Relaxed structures from a DFT study of Cl on O's site in Y2O3 (Ia-3)

They can include metastable forms and reference structures, such as a clean host or a free molecule. Learned potentials proposed many of the starting structures, and made any amorphous part.

A periodic cell (ClO95Y64, charge +1), relaxed in r2SCAN:
160
Lattice="0 -10.6089 -10.6089 10.6089 0 10.6089 -10.6089 -10.6089 0" pbc="T T T"
O -1.637 -11.891 -9.435
O -4.155 -14.312 -9.328
O -6.573 -17.067 -9
Y -7.949 -18.536 -7.937
Y -4.958 -15.917 -7.947
Y -2.676 -13.278 -7.947
Y -0.393 -10.602 -7.932
O -6.577 -14.751 -6.912
O -4.035 -11.777 -6.917
O 1.273 -9.446 -6.936
O -6.457 -19.612 -6.576
O -4.142 -17.527 -6.573
O -1.167 -12.234 -6.572
O -9.008 -17.184 -6.473
O -1.604 -9.328 -6.481
O -3.711 -14.643 -6.441
Y 0.001 -7.95 -5.662
Y -5.321 -13.257 -5.629
Y -2.612 -10.972 -5.355
Y -2.648 -16.266 -5.299
Y -7.955 -15.585 -5.349
Y 2.65 -10.264 -5.312
Y -5.304 -18.565 -4.955
Y 0.008 -13.269 -4.952
O -6.91 -17.176 -4.152
O 1.61 -11.881 -4.153
O -3.577 -9.249 -4.226
O -3.699 -19.939 -4.145
O -1.607 -14.643 -4.139
O -4.099 -12.193 -4.06
O -1.151 -17.533 -4.022
O -6.532 -14.293 -4.003
O 1.159 -8.991 -4.043
O -1.145 -6.889 -4.045
O -9.406 -14.844 -3.769
O -4.032 -17.062 -3.688
O 1.276 -14.752 -3.69
O -1.273 -11.766 -3.693
O 4.022 -9.443 -3.696
Y -4.671 -10.443 -2.793
Y -2.655 -18.57 -2.652
Y -5.651 -15.909 -2.654
Y -0.335 -15.92 -2.655
Y -8.182 -13.486 -2.661
Y -2.64 -13.268 -2.656
Y 2.655 -13.256 -2.651
Y 0.35 -10.601 -2.659
Y 5.641 -10.606 -2.651
Y -2.6 -7.882 -2.654
Y 2.648 -7.944 -2.661
Y -0.383 -5.316 -2.646
Cl -6.721 -11.513 -1.792
O -1.279 -20.062 -1.614
O 1.289 -17.087 -1.621
O -4.034 -14.743 -1.593
O 4.028 -11.767 -1.609
O -1.268 -9.437 -1.619
O 1.276 -6.432 -1.604
O -1.159 -14.304 -1.279
O 1.157 -12.208 -1.28
O 6.458 -8.999 -1.275
O -4.079 -8.93 -1.287
O 4.145 -6.893 -1.276
O -1.163 -3.697 -1.267
O -1.61 -17.181 -1.164
O 3.696 -14.638 -1.161
O -9.482 -12.238 -1.206
O -3.735 -11.856 -1.176
O 6.906 -11.881 -1.16
O 1.614 -9.32 -1.166
O -6.917 -14.604 -1.135
O -1.596 -6.568 -1.144
Y -0.014 -18.549 -0.349
Y -5.255 -13.31 -0.284
Y 5.3 -13.259 -0.343
Y 0.014 -7.956 -0.337
Y 2.654 -16.258 -0.005
Y -2.634 -15.578 -0.004
Y 2.654 -10.947 -0.005
Y 7.95 -10.268 -0.004
Y -2.637 -10.249 0.007
Y 2.653 -5.659 0.026
Y -2.669 -4.963 0.012
Y -8.178 -10.865 0.249
Y 0.005 -13.253 0.336
Y 5.302 -7.957 0.342
Y -5.3 -7.951 0.35
Y -0.044 -2.689 0.388
O 1.608 -14.636 1.147
O 6.912 -6.571 1.149
O -6.532 -12.193 1.228
O -1.612 -11.879 1.15
O -6.937 -9.318 1.193
O 3.696 -9.333 1.159
O -3.696 -6.585 1.167
O 1.598 -4.048 1.174
O 1.161 -17.519 1.27
O -4.148 -14.3 1.279
O 4.144 -12.213 1.271
O -1.153 -8.999 1.277
O 9.452 -9.004 1.265
O 1.167 -6.926 1.284
O -1.279 -14.749 1.601
O 1.274 -11.764 1.603
O -4.037 -9.455 1.597
O 6.58 -9.444 1.609
O 4.032 -6.47 1.62
O -1.294 -4.172 1.63
O 1.198 -1.214 1.725
Y 0.34 -15.907 2.634
Y 2.653 -13.256 2.641
Y 4.962 -10.609 2.648
Y 7.958 -7.946 2.636
Y -2.645 -13.25 2.654
Y -5.652 -10.61 2.656
Y -0.334 -10.605 2.654
Y -2.65 -7.961 2.665
Y 2.655 -7.975 2.667
Y 0.341 -5.331 2.671
Y 5.649 -5.312 2.654
Y 2.65 -2.696 2.679
O -4.034 -11.766 3.689
O 1.291 -9.479 3.727
O -1.269 -6.486 3.712
O 9.336 -6.459 3.684
O 4.032 -4.161 3.705
O 1.154 -14.301 4.01
O -1.169 -12.212 4.018
O 4.151 -9.005 4.033
O 6.472 -6.895 4.008
O 1.157 -3.719 4.043
O 3.699 -11.889 4.147
O -1.6 -9.34 4.15
O 6.915 -4.021 4.133
O 3.698 -1.282 4.133
O 1.609 -6.598 4.161
Y 0.014 -7.98 4.984
Y 5.306 -2.654 4.965
Y -2.661 -10.946 5.308
Y 2.685 -10.29 5.333
Y 7.961 -5.632 5.285
Y 2.649 -4.972 5.322
Y -0.04 -13.264 5.609
Y 5.309 -7.909 5.618
O 1.591 -11.951 6.492
O 3.695 -6.582 6.477
O 8.978 -4.018 6.463
O 1.201 -9.039 6.606
O 4.145 -3.698 6.58
O 6.459 -1.604 6.578
O -1.277 -11.766 6.906
O 4.144 -9.417 6.884
O 6.589 -6.433 6.9
Y 0.345 -10.633 7.977
Y 2.686 -7.98 7.977
Y 4.962 -5.298 7.962
Y 7.948 -2.645 7.96
O 6.579 -4.145 9.008
O 4.156 -6.918 9.343
O 1.578 -9.337 9.494

A periodic cell (ClO95Y64, net moment 1 μB), relaxed in r2SCAN:
160
Lattice="0 -10.6089 -10.6089 10.6089 0 10.6089 -10.6089 -10.6089 0" pbc="T T T"
O -1.606 -11.887 -9.476
O -4.153 -14.311 -9.342
O -6.579 -17.081 -8.992
Y -4.971 -15.91 -7.951
Y -2.66 -13.263 -7.966
Y -0.341 -10.627 -7.953
Y -7.951 -18.572 -7.949
O -6.586 -14.75 -6.898
O -4.015 -11.767 -6.927
O 1.271 -9.463 -6.912
O -6.465 -19.622 -6.569
O -4.151 -17.523 -6.581
O -1.161 -12.228 -6.589
O -9.011 -17.208 -6.451
O -3.691 -14.639 -6.475
O -1.62 -9.347 -6.473
Y 0 -7.975 -5.66
Y -5.305 -13.266 -5.643
Y -2.655 -16.255 -5.308
Y -7.96 -15.574 -5.297
Y -2.66 -10.962 -5.308
Y 2.649 -10.276 -5.306
Y -5.304 -18.561 -4.965
Y -0.007 -13.264 -4.961
O -3.714 -19.945 -4.142
O -6.918 -17.194 -4.144
O -1.613 -14.638 -4.148
O 1.603 -11.885 -4.149
O -3.698 -9.341 -4.145
O -1.166 -17.509 -4.031
O -6.464 -14.316 -4.012
O -4.145 -12.22 -4.025
O 1.146 -9.001 -4.033
O -1.182 -6.882 -4.05
O -4.031 -17.074 -3.699
O 1.268 -14.754 -3.698
O -9.355 -14.692 -3.706
O -1.278 -11.768 -3.703
O 4.014 -9.449 -3.697
Y -2.645 -18.566 -2.664
Y -0.346 -15.913 -2.653
Y -2.653 -13.263 -2.651
Y 2.641 -13.264 -2.655
Y 0.335 -10.615 -2.656
Y 2.65 -7.967 -2.661
Y -5.643 -15.919 -2.649
Y -7.938 -13.272 -2.597
Y -4.968 -10.62 -2.644
Y 5.61 -10.578 -2.648
Y -2.661 -7.976 -2.637
Y -0.276 -5.346 -2.613
O -1.268 -20.053 -1.599
O 1.277 -17.064 -1.6
O -4.026 -14.757 -1.61
O -6.561 -11.772 -1.563
O 4.015 -11.772 -1.613
O -1.28 -9.457 -1.602
O 1.278 -6.465 -1.616
O -1.162 -14.312 -1.278
O 1.145 -12.225 -1.295
O -4.143 -9.009 -1.264
O 6.464 -8.986 -1.286
O 4.133 -6.924 -1.287
O -1.14 -3.698 -1.309
O -1.605 -17.193 -1.16
O 3.694 -14.643 -1.158
O -9.438 -12.213 -1.226
O -3.685 -11.889 -1.155
O 1.599 -9.33 -1.167
O -1.593 -6.58 -1.166
O -6.888 -14.653 -1.129
O 6.849 -11.826 -1.076
Y 0.012 -18.552 -0.342
Y -5.287 -13.262 -0.33
Y 5.252 -13.265 -0.313
Y -0.008 -7.983 -0.32
Y 2.652 -16.252 0.015
Y -2.649 -15.576 -0.005
Y -7.941 -10.956 0.03
Y 2.639 -10.946 -0.009
Y -2.643 -10.284 0.028
Y 7.965 -10.233 0.009
Y 2.653 -5.649 0.002
Y -2.657 -4.966 -0.005
Y -0.005 -13.265 0.341
Y 5.289 -7.962 0.325
Y -5.303 -7.965 0.355
Y 0.02 -2.655 0.359
O 3.693 -9.328 1.147
O 6.906 -6.596 1.133
O 1.598 -14.637 1.172
O -1.622 -11.911 1.183
O -6.902 -9.342 1.183
O -3.692 -6.582 1.152
O 1.618 -4.029 1.164
O 1.166 -17.528 1.281
O -4.148 -14.322 1.273
O -6.452 -12.223 1.3
O 4.122 -12.204 1.283
O -1.156 -9.012 1.284
O 9.466 -9.015 1.268
O 1.15 -6.894 1.261
O 1.259 -11.754 1.536
O -1.278 -14.775 1.61
O -4.027 -9.463 1.626
O 6.572 -9.466 1.58
O 4.019 -6.457 1.572
O -1.279 -4.149 1.587
O 1.28 -1.169 1.632
Y 4.959 -10.613 2.648
Y 7.954 -8.011 2.586
Y 2.647 -7.937 2.639
Y 5.617 -5.315 2.608
Y 0.341 -15.923 2.653
Y -2.651 -13.298 2.673
Y 2.6 -13.196 2.701
Y -0.302 -10.653 2.713
Y -5.636 -10.625 2.678
Y -2.642 -7.971 2.658
Y 0.341 -5.299 2.652
Y 2.662 -2.657 2.671
O 1.254 -9.333 3.642
O 9.311 -6.536 3.639
O -4.041 -11.815 3.732
O -1.28 -6.456 3.691
O 4.026 -4.155 3.7
O 1.171 -14.362 4.029
O -1.231 -12.228 4.037
O 4.112 -9.012 4.015
O 6.378 -7.039 3.952
O 1.154 -3.688 4.031
O 1.61 -6.547 4.136
O 6.866 -4.15 4.122
O 3.766 -11.873 4.156
O -1.615 -9.338 4.168
O 3.71 -1.294 4.177
Y -0.001 -7.941 4.953
Y 5.323 -2.689 4.984
Y 2.595 -10.274 5.231
Y 7.804 -5.933 5.157
Y -2.645 -10.967 5.325
Y 2.645 -4.959 5.308
Y 0.303 -12.954 5.488
Y 5.229 -8.024 5.666
Cl 8.876 -3.881 6.173
O 3.683 -6.578 6.472
O 1.769 -11.798 6.628
O 1.154 -8.976 6.576
O 4.145 -3.704 6.589
O 6.482 -1.601 6.644
O -1.21 -11.723 6.932
O 4.02 -9.459 6.924
O 6.538 -6.521 6.897
Y 0.392 -10.578 7.997
Y 2.657 -7.955 7.96
Y 4.971 -5.299 7.958
Y 7.949 -2.447 8.16
O 6.599 -4.088 8.99
O 4.159 -6.904 9.342
O 1.629 -9.319 9.48
